Relaxed crystal structures

HfTeSe (P3m1), relaxed in r2SCAN:
{"group": "P3m1", "cell": {"a": 3.891, "c": 6.769}, "sites": [["Hf", "1a", 0, 0, 0], ["Se", "1b", "1/3", "2/3", 0.2148], ["Te", "1c", "2/3", "1/3", 0.7307]]}

HfSeS (P3m1), relaxed in r2SCAN:
{"group": "P3m1", "cell": {"a": 3.709, "c": 6.308}, "sites": [["Hf", "1a", 0, 0, 0], ["Se", "1b", "1/3", "2/3", 0.2541], ["S", "1c", "2/3", "1/3", 0.7813]]}

PtSeS (P3m1), relaxed in r2SCAN:
{"group": "P3m1", "cell": {"a": 3.634, "c": 5.66}, "sites": [["Pt", "1a", 0, 0, 0], ["Se", "1b", "1/3", "2/3", 0.2359], ["S", "1c", "2/3", "1/3", 0.786]]}

FeSeS (Pmn21), relaxed in r2SCAN:
{"group": "Pmn2_1", "cell": {"a": 3.482, "b": 4.614, "c": 5.582}, "sites": [["Fe", "2a", 0, 0.7648, 0], ["S", "2a", 0, 0.9582, 0.3703], ["Se", "2a", 0, 0.5418, 0.6243]]}

RuSeS (Pmn21), relaxed in r2SCAN:
{"group": "Pmn2_1", "cell": {"a": 3.671, "b": 4.74, "c": 5.819}, "sites": [["Ru", "2a", 0, 0.7634, 0], ["S", "2a", 0, 0.9536, 0.3746], ["Se", "2a", 0, 0.5457, 0.62]]}

WSeS (P63mc), relaxed in r2SCAN:
{"group": "P6_3mc", "cell": {"a": 3.247, "c": 13.336}, "sites": [["W", "2b", "1/3", "2/3", 0.25], ["S", "2b", "1/3", "2/3", 0.6356], ["Se", "2b", "1/3", "2/3", 0.8772]]}

HfSeS (R3m), relaxed in r2SCAN:
{"group": "R3m", "cell": {"a": 3.711, "c": 19.365}, "sites": [["Hf", "3a", 0, 0, 0], ["Se", "3a", 0, 0, 0.2506], ["S", "3a", 0, 0, 0.7378]]}

SnSeS (P3m1), relaxed in r2SCAN:
{"group": "P3m1", "cell": {"a": 3.758, "c": 6.398}, "sites": [["Sn", "1a", 0, 0, 0], ["Se", "1b", "1/3", "2/3", 0.2486], ["S", "1c", "2/3", "1/3", 0.7741]]}
